Relaxed structures: C2/m Nb6C5(11-1) on P3221 SiO2(10-10)

3 cells of Nb6C5(11-1) on 4 of SiO2(10-10), with [112] along [1-21-3]; the film is strained by +3.1% and +2.7% in the plane and −1.5% along its normal. The learned potential PET-MAD placed the film on the substrate, for up to three pairs of terminations. DFT then relaxed up to 6 Å on each side of the interface, with the rest of the substrate held and the rest of the film rigid, and the same atoms of each slab alone.

The interface (45 C, 54 Nb, 120 O and 60 Si atoms), relaxed in r2SCAN+rVV10:
279
Lattice="4.874 5.3827 0 -9.748 10.7655 0 0 0 48" pbc="T T F"
O -0.401 4.505 7.187
O -5.275 9.888 7.187
O -0.401 9.888 7.187
O -5.275 15.271 7.187
Si -0.031 3.753 8.438
Si -4.905 9.136 8.438
Si -0.031 9.136 8.438
Si -4.905 14.519 8.438
O -0.739 2.419 8.98
O -5.613 7.802 8.98
O -0.739 7.802 8.98
O -5.613 13.184 8.98
O -3.799 4.196 9.534
O 1.075 4.196 9.534
O -8.673 9.578 9.534
O -3.799 9.578 9.534
O -2.746 6.56 10.124
O 2.128 6.56 10.124
O -7.62 11.943 10.124
O -2.746 11.943 10.124
Si -1.279 1.794 10.37
Si -6.153 7.177 10.37
Si -1.279 7.177 10.37
Si -6.153 12.559 10.37
Si -3.714 5.38 10.646
Si 1.16 5.38 10.646
Si -8.588 10.763 10.646
Si -3.714 10.763 10.646
O -0.319 0.599 10.876
O -5.193 5.982 10.876
O -0.319 5.982 10.876
O -5.193 11.364 10.876
O -1.312 2.972 11.472
O -6.186 8.355 11.472
O -1.312 8.355 11.472
O -6.186 13.738 11.472
O -3.178 4.76 12.029
O 1.696 4.76 12.029
O -8.052 10.143 12.029
O -3.178 10.143 12.029
Si -2.255 3.579 12.632
Si 2.619 3.579 12.632
Si -7.129 8.961 12.632
Si -2.255 8.961 12.632
O 1.676 2.396 13.197
O -3.198 7.778 13.197
O 1.676 7.778 13.197
O -3.198 13.161 13.197
O -1.33 4.193 13.797
O 3.544 4.193 13.797
O -6.204 9.575 13.797
O -1.33 9.575 13.797
O -0.345 1.19 14.366
O -5.219 6.573 14.366
O -0.345 6.573 14.366
O -5.219 11.956 14.366
Si 1.132 1.794 14.591
Si -3.742 7.177 14.591
Si 1.132 7.177 14.591
Si -3.742 12.56 14.591
Si -1.305 5.383 14.891
Si 3.569 5.383 14.891
Si -6.179 10.765 14.891
Si -1.305 10.765 14.891
O -2.782 5.987 15.117
O 2.092 5.987 15.117
O -7.656 11.37 15.117
O -2.782 11.37 15.117
O 1.107 2.984 15.686
O -3.767 8.367 15.686
O 1.107 8.367 15.686
O -3.767 13.75 15.686
O -0.762 4.779 16.284
O 4.112 4.779 16.284
O -5.636 10.161 16.284
O -0.762 10.161 16.284
Si 0.173 3.588 16.852
Si -4.701 8.971 16.852
Si 0.173 8.971 16.852
Si -4.701 14.354 16.852
O -0.762 2.398 17.42
O -5.636 7.781 17.42
O -0.762 7.781 17.42
O -5.636 13.164 17.42
O -3.767 4.193 18.018
O 1.107 4.193 18.018
O -8.641 9.575 18.018
O -3.767 9.575 18.018
O -2.782 6.573 18.587
O 2.092 6.573 18.587
O -7.656 11.956 18.587
O -2.782 11.956 18.587
Si -1.305 1.794 18.812
Si -6.179 7.177 18.812
Si -1.305 7.177 18.812
Si -6.179 12.56 18.812
Si -3.742 5.383 19.113
Si 1.132 5.383 19.113
Si -8.616 10.765 19.113
Si -3.742 10.765 19.113
O -0.345 0.604 19.338
O -5.219 5.987 19.338
O -0.345 5.987 19.338
O -5.219 11.37 19.338
O -1.33 2.984 19.907
O -6.204 8.367 19.907
O -1.33 8.367 19.907
O -6.204 13.75 19.907
O -3.199 4.779 20.505
O 1.675 4.779 20.505
O -8.073 10.161 20.505
O -3.199 10.161 20.505
Si -2.264 3.588 21.073
Si 2.61 3.588 21.073
Si -7.138 8.971 21.073
Si -2.264 8.971 21.073
O 1.675 2.398 21.641
O -3.199 7.781 21.641
O 1.675 7.781 21.641
O -3.199 13.164 21.641
O -1.33 4.193 22.239
O 3.544 4.193 22.239
O -6.204 9.575 22.239
O -1.33 9.575 22.239
O -0.345 1.19 22.808
O -5.219 6.573 22.808
O -0.345 6.573 22.808
O -5.219 11.956 22.808
Si 1.132 1.794 23.033
Si -3.742 7.177 23.033
Si 1.132 7.177 23.033
Si -3.742 12.56 23.033
Si -1.297 5.393 23.322
Si 3.583 5.37 23.348
Si -6.17 10.776 23.321
Si -1.292 10.751 23.348
O -2.774 5.99 23.548
O -7.647 11.374 23.544
O 2.103 5.984 23.56
O -2.771 11.367 23.56
O 1.153 8.369 24.131
O -3.724 13.751 24.131
O 0.975 2.9 24.184
O -3.874 8.305 24.16
O 4.122 4.714 24.729
O -0.64 4.929 24.707
O -0.757 10.091 24.729
O -5.515 10.315 24.708
Si 0.244 3.745 25.338
Si -4.622 9.126 25.32
Si 0.397 9.121 25.344
Si -4.462 14.52 25.341
O -8.301 10.074 26.148
O -0.878 3.007 26.246
O 1.483 4.228 26.235
O -3.458 4.672 26.177
O -5.73 8.329 26.182
O -3.393 9.624 26.225
O -0.209 7.965 26.316
O -5.065 13.383 26.341
O 2.369 6.527 27.096
O -2.507 11.927 27.136
Si -1.179 1.979 27.433
O -2.221 6.723 27.368
Si -6.049 7.391 27.44
O -7.089 12.135 27.375
Si -8.249 10.96 27.539
O 0.112 1.066 27.56
Si 1.706 5.101 27.583
Si -3.394 5.571 27.555
O -4.78 6.441 27.605
Si -0.675 7.098 27.59
Si -3.176 10.491 27.576
Si -5.54 12.487 27.588
O -4.786 11.028 27.842
O 0.094 5.642 27.856
O -6.358 8.249 28.829
O -1.502 2.761 28.887
O -0.374 8.018 28.944
O -5.221 13.393 28.965
Nb -8.203 9.553 29.748
Nb -3.337 4.21 29.83
Nb 3.103 4.203 29.817
Nb -0.13 4.254 29.798
Nb -1.778 9.549 29.754
Nb -5.022 9.661 29.844
C -1.757 5.505 30.335
C 4.726 5.461 30.292
C 1.518 5.564 30.34
C -0.15 10.84 30.319
C -6.638 10.911 30.302
C -3.378 10.919 30.349
Nb 3.156 6.985 30.852
Nb -5.028 12.342 30.947
Nb -3.399 6.912 30.996
Nb -0.118 6.882 31.051
Nb -8.264 12.196 31.082
Nb -1.753 12.214 31.064
C -0.113 3.032 31.617
C -5 8.408 31.593
C -1.751 8.425 31.609
C 1.517 8.368 31.638
C -6.65 13.806 31.601
C -3.36 13.752 31.646
Nb -1.711 4.356 32.325
Nb 1.433 4.383 32.273
Nb -6.674 9.737 32.275
Nb -3.315 9.738 32.309
Nb -0.135 9.75 32.295
Nb -4.924 15.093 32.306
C -0.117 5.943 32.967
C -8.258 11.331 32.951
C -1.744 11.319 32.957
Nb -5.029 7.523 33.633
Nb 1.449 7.509 33.641
Nb -6.676 12.904 33.628
Nb -0.08 2.119 33.678
Nb -1.702 7.477 33.684
Nb -3.319 12.875 33.704
C -1.742 3.464 34.318
C 1.49 3.464 34.306
C -6.632 8.842 34.319
C -0.129 8.831 34.323
C -3.365 8.852 34.31
C -4.998 14.235 34.305
Nb -0.118 4.997 34.845
Nb -8.241 10.38 34.845
Nb -1.742 10.38 34.845
Nb -3.366 4.863 35.059
Nb 3.132 4.863 35.059
Nb -4.991 10.246 35.059
C -0.128 1.006 35.602
C -4.993 6.394 35.603
C -1.753 6.389 35.602
C 1.506 6.394 35.603
C -6.617 11.777 35.603
C -3.377 11.772 35.602
Nb -1.803 2.372 36.215
Nb -3.428 7.755 36.215
Nb -5.052 13.137 36.215
Nb 1.569 2.349 36.281
Nb -6.554 7.732 36.281
Nb -0.056 7.732 36.281
C -3.366 3.921 36.952
C 3.133 3.921 36.952
C -4.991 9.304 36.952
Nb -1.797 5.494 37.549
Nb 4.701 5.494 37.549
Nb -3.422 10.877 37.549
Nb -4.926 5.484 37.639
Nb 1.573 5.483 37.639
Nb -6.551 10.866 37.639
C -3.355 6.839 38.307
C -0.114 6.831 38.302
C 3.143 6.839 38.307
C -8.237 12.213 38.302
C -4.98 12.222 38.307
C -1.738 12.213 38.302
Nb -4.998 8.441 38.82
Nb 1.501 8.441 38.82
Nb -6.622 13.824 38.82
Nb -0.079 2.821 39.179
Nb -1.704 8.204 39.179
Nb -3.329 13.587 39.179
C -1.744 4.348 39.606
C -3.369 9.73 39.606
C -4.993 15.113 39.606
C 1.536 4.385 39.669
C -6.587 9.768 39.669
C -0.088 9.768 39.669
Nb -0.212 5.708 40.062
Nb -3.225 5.755 40.127
Nb 3.273 5.755 40.127
Nb -8.335 11.091 40.062
Nb -4.85 11.137 40.127
Nb -1.836 11.091 40.062
C -0.084 1.641 40.806
C -1.708 7.024 40.806
C -3.333 12.407 40.806

The strained slab of C2/m Nb6C5(11-1) alone (45 C and 54 Nb atoms), relaxed in r2SCAN+rVV10:
99
Lattice="4.874 5.3827 0 -9.748 10.7655 0 0 0 24" pbc="T T F"
Nb -0.059 4.141 6.526
Nb -8.182 9.524 6.526
Nb -1.683 9.524 6.526
Nb -3.297 4.172 6.589
Nb 3.202 4.172 6.589
Nb -4.921 9.555 6.589
C -0.049 0.112 6.908
C -4.934 5.491 6.926
C -1.674 5.495 6.908
C 1.565 5.491 6.926
C -6.559 10.874 6.926
C -3.298 10.877 6.908
Nb -3.299 6.944 7.626
Nb 3.199 6.944 7.625
Nb -4.924 12.327 7.625
Nb -0.057 6.836 7.731
Nb -8.18 12.219 7.731
Nb -1.681 12.219 7.731
C -0.036 3.021 8.311
C -4.935 8.395 8.291
C -1.661 8.404 8.311
C 1.564 8.395 8.291
C -6.56 13.778 8.291
C -3.285 13.787 8.311
Nb -1.623 4.368 9.005
Nb 1.536 4.387 8.979
Nb -6.588 9.769 8.98
Nb -3.247 9.751 9.005
Nb -0.089 9.769 8.98
Nb -4.872 15.133 9.005
C -0.05 5.943 9.631
C -8.173 11.326 9.631
C -1.675 11.326 9.631
Nb -4.97 7.518 10.307
Nb 1.529 7.517 10.307
Nb -6.594 12.9 10.307
Nb -0.002 2.107 10.357
Nb -1.627 7.49 10.357
Nb -3.251 12.873 10.357
C -1.666 3.469 10.982
C 1.565 3.461 10.994
C -6.558 8.843 10.994
C -0.059 8.843 10.994
C -3.29 8.851 10.982
C -4.915 14.234 10.982
Nb -0.043 5 11.524
Nb -8.166 10.383 11.524
Nb -1.668 10.383 11.524
Nb -3.292 4.866 11.739
Nb 3.207 4.866 11.739
Nb -4.916 10.249 11.739
C -0.053 1.01 12.281
C -4.918 6.398 12.283
C -1.678 6.393 12.281
C 1.58 6.398 12.283
C -6.543 11.781 12.283
C -3.303 11.775 12.281
Nb -1.729 2.375 12.895
Nb -3.353 7.758 12.895
Nb -4.978 13.141 12.895
Nb 1.644 2.352 12.961
Nb -6.48 7.735 12.961
Nb 0.019 7.735 12.961
C -3.292 3.924 13.632
C 3.207 3.924 13.632
C -4.916 9.307 13.632
Nb -0.098 0.115 14.229
Nb -1.723 5.497 14.229
Nb -3.348 10.88 14.229
Nb -4.851 5.487 14.318
Nb 1.647 5.487 14.318
Nb -6.476 10.87 14.318
C -3.281 6.843 14.987
C -0.039 6.834 14.981
C 3.218 6.843 14.987
C -8.162 12.217 14.981
C -4.905 12.225 14.987
C -1.664 12.217 14.981
Nb -4.923 8.445 15.499
Nb 1.576 8.445 15.499
Nb -6.548 13.827 15.499
Nb -0.005 2.825 15.859
Nb -1.629 8.208 15.859
Nb -3.254 13.59 15.859
C -1.669 4.351 16.285
C 1.611 4.389 16.349
C -3.294 9.734 16.285
C -6.513 9.771 16.349
C -0.014 9.771 16.349
C -4.919 15.117 16.285
Nb -0.137 5.712 16.742
Nb -8.261 11.094 16.742
Nb -1.762 11.094 16.742
Nb -3.151 5.758 16.807
Nb 3.348 5.758 16.807
Nb -4.775 11.141 16.807
C -0.009 1.645 17.486
C -1.634 7.028 17.486
C -3.258 12.41 17.486

The interface (45 C, 54 Nb, 120 O and 60 Si atoms), relaxed in r2SCAN+rVV10:
279
Lattice="4.874 5.3827 0 -9.748 10.7655 0 0 0 46.08" pbc="T T F"
O 0.984 3.945 6.894
O -3.89 9.328 6.894
O 0.984 9.328 6.894
O -3.89 14.711 6.894
O -2.121 6.143 7.133
O 2.752 6.143 7.133
O -6.995 11.526 7.133
O -2.121 11.526 7.133
Si -3.406 5.165 7.683
Si 1.468 5.165 7.683
Si -8.28 10.547 7.683
Si -3.406 10.547 7.683
Si -1.035 1.584 7.901
Si -5.909 6.967 7.901
Si -1.035 6.967 7.901
Si -5.909 12.349 7.901
O 0.406 1.032 7.99
O -4.468 6.415 7.99
O 0.406 6.415 7.99
O -4.468 11.797 7.99
O -1.316 2.802 8.845
O -6.19 8.185 8.845
O -1.316 8.185 8.845
O -6.19 13.567 8.845
O -2.904 4.863 9.248
O 1.97 4.863 9.248
O -7.778 10.246 9.248
O -2.904 10.246 9.248
Si -2.238 3.586 9.943
Si 2.636 3.586 9.943
Si -7.112 8.969 9.943
Si -2.238 8.969 9.943
O 1.626 2.47 10.518
O -3.248 7.852 10.518
O 1.626 7.852 10.518
O -3.248 13.235 10.518
O -1.302 4.16 11.129
O 3.572 4.16 11.129
O -6.176 9.543 11.129
O -1.302 9.543 11.129
O -0.342 1.18 11.652
O -5.216 6.563 11.652
O -0.342 6.563 11.652
O -5.216 11.946 11.652
Si 1.129 1.802 11.897
Si -3.745 7.185 11.897
Si 1.129 7.185 11.897
Si -3.745 12.568 11.897
Si -1.305 5.383 12.198
Si 3.569 5.383 12.198
Si -6.179 10.765 12.198
Si -1.305 10.765 12.198
O -2.782 5.987 12.424
O 2.092 5.987 12.424
O -7.656 11.37 12.424
O -2.782 11.37 12.424
O 1.107 2.984 12.992
O -3.767 8.367 12.992
O 1.107 8.367 12.992
O -3.767 13.75 12.992
O -0.762 4.779 13.59
O 4.112 4.779 13.59
O -5.636 10.161 13.59
O -0.762 10.161 13.59
Si 0.173 3.588 14.159
Si -4.701 8.971 14.159
Si 0.173 8.971 14.159
Si -4.701 14.354 14.159
O -0.762 2.398 14.727
O -5.636 7.781 14.727
O -0.762 7.781 14.727
O -5.636 13.164 14.727
O -3.767 4.193 15.325
O 1.107 4.193 15.325
O -8.641 9.575 15.325
O -3.767 9.575 15.325
O -2.782 6.573 15.893
O 2.092 6.573 15.893
O -7.656 11.956 15.893
O -2.782 11.956 15.893
Si -1.305 1.794 16.119
Si -6.179 7.177 16.119
Si -1.305 7.177 16.119
Si -6.179 12.56 16.119
Si -3.742 5.383 16.419
Si 1.132 5.383 16.419
Si -8.616 10.765 16.419
Si -3.742 10.765 16.419
O -0.345 0.604 16.645
O -5.219 5.987 16.645
O -0.345 5.987 16.645
O -5.219 11.37 16.645
O -1.33 2.984 17.213
O -6.204 8.367 17.213
O -1.33 8.367 17.213
O -6.204 13.75 17.213
O -3.199 4.779 17.811
O 1.675 4.779 17.811
O -8.073 10.161 17.811
O -3.199 10.161 17.811
Si -2.264 3.588 18.38
Si 2.61 3.588 18.38
Si -7.138 8.971 18.38
Si -2.264 8.971 18.38
O 1.675 2.398 18.948
O -3.199 7.781 18.948
O 1.675 7.781 18.948
O -3.199 13.164 18.948
O -1.33 4.193 19.546
O 3.544 4.193 19.546
O -6.204 9.575 19.546
O -1.33 9.575 19.546
O -0.345 1.19 20.114
O -5.219 6.573 20.114
O -0.345 6.573 20.114
O -5.219 11.956 20.114
Si 1.132 1.794 20.34
Si -3.742 7.177 20.34
Si 1.132 7.177 20.34
Si -3.742 12.56 20.34
Si -1.305 5.383 20.64
Si 3.569 5.383 20.64
Si -6.179 10.765 20.64
Si -1.305 10.765 20.64
O -2.782 5.987 20.866
O 2.092 5.987 20.866
O -7.656 11.37 20.866
O -2.782 11.37 20.866
O 1.107 2.984 21.434
O -3.767 8.367 21.434
O 1.107 8.367 21.434
O -3.767 13.75 21.434
O 4.072 4.726 22.032
O -0.716 4.835 22.032
O -0.794 10.114 22.031
O -5.594 10.208 22.03
Si 0.201 3.637 22.597
Si 0.172 8.947 22.611
Si -4.635 9.051 22.611
Si -4.703 14.328 22.605
O -0.804 2.524 23.18
O -0.652 7.706 23.241
O -5.513 13.074 23.226
O -5.6 7.965 23.302
O -8.641 9.596 23.732
O -3.642 9.683 23.716
O -3.778 4.213 23.75
O 1.159 4.205 23.766
O -2.619 6.443 24.285
O 2.09 6.632 24.303
O -7.478 11.813 24.276
O -2.744 12.091 24.385
Si -1.331 1.908 24.564
Si -1.192 7.102 24.637
Si -6.055 12.479 24.623
Si -6.15 7.327 24.667
Si -3.737 5.415 24.819
Si -8.626 10.81 24.786
Si 1.273 5.366 24.878
Si -3.558 10.79 24.885
O -0.339 0.694 24.953
O -5.195 6.074 25.026
O -0.211 5.933 25.286
O -5.059 11.331 25.287
O -1.453 3.047 25.712
O -6.123 13.642 25.726
O -1.251 8.241 25.765
O -6.287 8.45 25.845
O 2.028 4.793 26.195
O -8.257 10.16 26.228
O -2.835 10.179 26.196
O -3.314 4.772 26.25
O 1.251 2.163 26.619
O -3.636 7.574 26.653
Si 2.452 3.245 26.855
Si -2.418 8.644 26.891
Si -2.359 3.589 26.98
Si -7.296 9.05 26.994
O 1.501 7.719 27.431
O -3.374 13.152 27.483
Nb -3.63 6.173 28.142
Nb -0.295 6.124 28.25
Nb 2.828 6.106 28.226
Nb -8.555 11.571 28.159
Nb -5.12 11.575 28.206
Nb -2.07 11.472 28.307
C -1.99 4.712 28.516
C -6.829 10.149 28.477
C -0.361 10.242 28.707
C -5.222 15.608 28.706
C 1.17 4.798 28.793
C -3.656 10.192 28.795
Nb -0.427 3.297 29.365
Nb -2.003 8.793 29.418
Nb 2.874 3.466 29.455
Nb -5.206 8.814 29.509
Nb 1.15 8.824 29.491
Nb -3.667 14.194 29.504
C 1.23 1.895 29.988
C 2.849 7.23 30.049
C -3.641 7.278 30.024
C -0.383 7.255 29.996
C -5.261 12.632 30.01
C -1.992 12.643 30.048
Nb -6.864 11.252 30.608
Nb -0.417 0.502 30.722
Nb -5.205 5.9 30.705
Nb -2.072 5.91 30.66
Nb 1.298 5.889 30.728
Nb -3.675 11.3 30.755
C -3.626 4.339 31.384
C 2.865 4.343 31.413
C -5.26 9.707 31.365
Nb 1.297 2.747 32.033
Nb -6.841 8.131 32.047
Nb -0.336 8.123 32.049
Nb -2.047 2.791 32.094
Nb -3.67 8.143 32.102
Nb -5.314 13.539 32.079
C -0.387 1.416 32.719
C -5.238 6.803 32.735
C -2.007 6.776 32.685
C 1.255 6.815 32.734
C -6.889 12.168 32.69
C -3.642 12.181 32.733
Nb -3.635 5.267 33.258
Nb 2.864 5.267 33.258
Nb -5.26 10.649 33.258
Nb -0.387 5.401 33.472
Nb -8.51 10.784 33.472
Nb -2.011 10.784 33.472
C -2 3.874 34.015
C 1.24 3.869 34.016
C -6.883 9.252 34.016
C -3.625 9.257 34.015
C -0.385 9.252 34.016
C -5.25 14.64 34.015
Nb -0.325 2.509 34.628
Nb -1.95 7.892 34.628
Nb -3.574 13.274 34.628
Nb -5.322 7.915 34.694
Nb 1.177 7.915 34.694
Nb -6.946 13.297 34.694
C -0.387 6.343 35.365
C -8.51 11.725 35.365
C -2.011 11.725 35.365
Nb -1.955 4.77 35.962
Nb -3.58 10.152 35.962
Nb -5.205 15.535 35.962
Nb 1.173 4.78 36.052
Nb -6.95 10.163 36.052
Nb -0.451 10.163 36.052
C -0.398 3.424 36.72
C 2.86 3.433 36.715
C -5.264 8.816 36.715
C -2.022 8.807 36.72
C 1.235 8.816 36.715
C -3.647 14.19 36.72
Nb 1.245 1.822 37.233
Nb -0.38 7.205 37.233
Nb -2.005 12.588 37.233
Nb -3.673 7.442 37.592
Nb 2.825 7.442 37.592
Nb -5.298 12.825 37.592
C -0.384 0.533 38.019
C -2.009 5.916 38.019
C -3.633 11.299 38.019
C -5.289 5.878 38.082
C 1.21 5.878 38.082
C -6.914 11.261 38.082
Nb -0.528 4.509 38.54
Nb -3.541 4.555 38.475
Nb 2.958 4.555 38.475
Nb -8.651 9.892 38.54
Nb -5.166 9.938 38.475
Nb -2.152 9.892 38.54
C -2.045 3.239 39.219
C -3.669 8.622 39.219
C -5.294 14.005 39.219

The interface (45 C, 54 Nb, 120 O and 60 Si atoms), relaxed in r2SCAN+rVV10:
279
Lattice="4.874 5.3827 0 -9.748 10.7655 0 0 0 48" pbc="T T F"
O -0.401 4.505 7.43
O -5.275 9.888 7.43
O -0.401 9.888 7.43
O -5.275 15.271 7.43
Si -0.031 3.753 8.681
Si -4.905 9.136 8.681
Si -0.031 9.136 8.681
Si -4.905 14.519 8.681
O -0.739 2.419 9.223
O -5.613 7.802 9.223
O -0.739 7.802 9.223
O -5.613 13.184 9.223
O -3.799 4.196 9.777
O 1.075 4.196 9.777
O -8.673 9.578 9.777
O -3.799 9.578 9.777
O -2.746 6.56 10.367
O 2.128 6.56 10.367
O -7.62 11.943 10.367
O -2.746 11.943 10.367
Si -1.279 1.794 10.613
Si -6.153 7.177 10.613
Si -1.279 7.177 10.613
Si -6.153 12.559 10.613
Si -3.714 5.38 10.889
Si 1.16 5.38 10.889
Si -8.588 10.763 10.889
Si -3.714 10.763 10.889
O -0.319 0.599 11.12
O -5.193 5.982 11.12
O -0.319 5.982 11.12
O -5.193 11.364 11.12
O -1.312 2.972 11.716
O -6.186 8.355 11.716
O -1.312 8.355 11.716
O -6.186 13.738 11.716
O -3.178 4.76 12.273
O 1.696 4.76 12.273
O -8.052 10.143 12.273
O -3.178 10.143 12.273
Si -2.255 3.579 12.876
Si 2.619 3.579 12.876
Si -7.129 8.961 12.876
Si -2.255 8.961 12.876
O 1.676 2.396 13.44
O -3.198 7.778 13.44
O 1.676 7.778 13.44
O -3.198 13.161 13.44
O -1.33 4.193 14.041
O 3.544 4.193 14.041
O -6.204 9.575 14.041
O -1.33 9.575 14.041
O -0.345 1.19 14.609
O -5.219 6.573 14.609
O -0.345 6.573 14.609
O -5.219 11.956 14.609
Si 1.132 1.794 14.835
Si -3.742 7.177 14.835
Si 1.132 7.177 14.835
Si -3.742 12.56 14.835
Si -1.305 5.383 15.135
Si 3.569 5.383 15.135
Si -6.179 10.765 15.135
Si -1.305 10.765 15.135
O -2.782 5.987 15.361
O 2.092 5.987 15.361
O -7.656 11.37 15.361
O -2.782 11.37 15.361
O 1.107 2.984 15.929
O -3.767 8.367 15.929
O 1.107 8.367 15.929
O -3.767 13.75 15.929
O -0.762 4.779 16.527
O 4.112 4.779 16.527
O -5.636 10.161 16.527
O -0.762 10.161 16.527
Si 0.173 3.588 17.095
Si -4.701 8.971 17.095
Si 0.173 8.971 17.095
Si -4.701 14.354 17.095
O -0.762 2.398 17.664
O -5.636 7.781 17.664
O -0.762 7.781 17.664
O -5.636 13.164 17.664
O -3.767 4.193 18.262
O 1.107 4.193 18.262
O -8.641 9.575 18.262
O -3.767 9.575 18.262
O -2.782 6.573 18.83
O 2.092 6.573 18.83
O -7.656 11.956 18.83
O -2.782 11.956 18.83
Si -1.305 1.794 19.056
Si -6.179 7.177 19.056
Si -1.305 7.177 19.056
Si -6.179 12.56 19.056
Si -3.742 5.383 19.356
Si 1.132 5.383 19.356
Si -8.616 10.765 19.356
Si -3.742 10.765 19.356
O -0.345 0.604 19.582
O -5.219 5.987 19.582
O -0.345 5.987 19.582
O -5.219 11.37 19.582
O -1.33 2.984 20.15
O -6.204 8.367 20.15
O -1.33 8.367 20.15
O -6.204 13.75 20.15
O -3.199 4.779 20.748
O 1.675 4.779 20.748
O -8.073 10.161 20.748
O -3.199 10.161 20.748
Si -2.264 3.588 21.316
Si 2.61 3.588 21.316
Si -7.138 8.971 21.316
Si -2.264 8.971 21.316
O 1.675 2.398 21.885
O -3.199 7.781 21.885
O 1.675 7.781 21.885
O -3.199 13.164 21.885
O -1.33 4.193 22.483
O 3.544 4.193 22.483
O -6.204 9.575 22.483
O -1.33 9.575 22.483
O -0.345 1.19 23.051
O -5.219 6.573 23.051
O -0.345 6.573 23.051
O -5.219 11.956 23.051
Si 1.132 1.794 23.277
Si -3.742 7.177 23.277
Si 1.132 7.177 23.277
Si -3.742 12.56 23.277
Si -1.31 5.38 23.576
Si 3.584 5.38 23.586
Si -6.186 10.779 23.557
Si -1.307 10.759 23.583
O -2.785 5.985 23.8
O 2.103 5.985 23.811
O -7.667 11.362 23.793
O -2.786 11.365 23.806
O -3.701 13.791 24.328
O 1.091 2.96 24.398
O 1.045 8.318 24.407
O -3.79 8.366 24.396
O -0.818 4.702 24.957
O 4.202 4.808 24.969
O -0.819 10.068 24.965
O -5.603 10.274 24.955
Si 0.064 3.478 25.536
Si -0.037 8.763 25.523
Si -4.803 8.992 25.501
Si -4.494 14.486 25.54
O -5.96 7.868 25.786
O -1.052 7.523 25.878
O -0.84 2.208 26.017
O -5.355 13.308 26.237
O -8.347 9.747 26.623
O 0.887 4.049 26.791
O -4.022 9.526 26.816
O 0.794 9.132 26.858
O -4.414 6.335 27.04
Si -5.886 6.967 27.128
Si -1.285 6.822 27.34
O -2.107 11.193 27.355
Si -1.098 1.535 27.473
O -2.142 5.448 27.529
O 2.639 5.786 27.506
O -7.016 11.863 27.581
Si -3.725 5.063 27.747
Si -5.655 12.702 27.681
Si 1.201 5.164 27.921
O 0.198 6.455 27.893
Si -8.129 10.72 27.916
Si -3.425 10.465 28.02
O 0.236 0.816 28.066
O -1.983 7.961 28.249
O -4.409 11.816 28.246
O -5.876 8.042 28.322
O -1.479 2.778 28.463
O -5.758 13.93 28.783
C 0.436 10.125 29.441
C -7.656 9.851 29.48
C 1.043 4.344 29.551
Nb -2.372 8.371 30.077
Nb -0.602 3.014 30.182
Nb -5.814 8.357 30.191
Nb -4.066 13.723 30.247
Nb 2.505 2.968 30.347
Nb 0.895 8.306 30.398
C -3.964 7.185 30.727
C -0.745 7.072 30.82
C -2.394 12.426 30.812
C 0.883 1.691 30.87
C 2.522 6.963 30.873
C -5.68 12.291 30.936
Nb -0.572 10.9 31.087
Nb 0.914 5.454 31.307
Nb -7.315 10.84 31.259
Nb -2.378 5.747 31.55
Nb 4.107 5.726 31.616
Nb -4.018 11.066 31.575
C 2.504 4.104 32.133
C -0.739 4.16 32.089
C -5.661 9.504 32.09
C -2.361 9.53 32.059
C 0.877 9.49 32.143
C -4.037 14.856 32.125
Nb -3.973 8.193 32.718
Nb -2.282 2.805 32.763
Nb -7.328 8.176 32.818
Nb -0.861 8.225 32.798
Nb -5.593 13.527 32.807
Nb 0.81 2.808 32.861
C -2.392 6.611 33.433
C -0.754 1.218 33.47
C -4.006 11.96 33.466
Nb -3.955 5.015 34.126
Nb -5.583 10.383 34.143
Nb 2.541 5.004 34.156
Nb -0.817 5.063 34.179
Nb -8.937 10.409 34.199
Nb -2.455 10.428 34.196
C -2.376 3.708 34.804
C 0.851 3.708 34.827
C -7.264 9.081 34.815
C -4.008 9.087 34.8
C -0.768 9.092 34.794
C -5.622 14.462 34.83
Nb -0.764 2.17 35.347
Nb -2.388 7.553 35.347
Nb -4.013 12.936 35.347
Nb -5.639 7.687 35.561
Nb 0.86 7.687 35.561
Nb -7.263 13.07 35.561
C -4.019 6.138 36.094
C 2.479 6.138 36.094
C -0.762 6.152 36.094
C -8.885 11.535 36.094
C -5.644 11.521 36.094
C -2.386 11.535 36.094
Nb 0.904 4.78 36.73
Nb -7.219 10.163 36.73
Nb -0.72 10.163 36.73
Nb -2.438 4.796 36.793
Nb 4.061 4.796 36.793
Nb -4.063 10.178 36.793
C 2.481 3.232 37.451
C -5.643 8.615 37.451
C 0.856 8.615 37.451
Nb 0.907 1.659 38.07
Nb -0.718 7.042 38.07
Nb -4.07 7.058 38.097
Nb 2.428 7.058 38.097
Nb -5.695 12.441 38.097
Nb -2.342 12.424 38.07
C -2.396 5.7 38.8
C 0.852 5.7 38.803
C 4.102 5.7 38.8
C -7.271 11.083 38.803
C -4.021 11.083 38.8
C -0.772 11.083 38.803
Nb 2.476 4.117 39.33
Nb -5.648 9.5 39.33
Nb 0.851 9.5 39.33
Nb -0.767 4.212 39.451
Nb -2.392 9.595 39.451
Nb -4.017 14.977 39.451
C -2.403 2.798 40.149
C -4.028 8.181 40.149
C -5.652 13.563 40.149
C 0.857 2.818 40.154
C -7.266 8.2 40.154
C -0.767 8.2 40.154
Nb -0.755 1.48 40.51
Nb -2.38 6.862 40.51
Nb -4.004 12.245 40.51
Nb -5.666 6.842 40.576
Nb 0.832 6.842 40.576
Nb -7.291 12.225 40.576
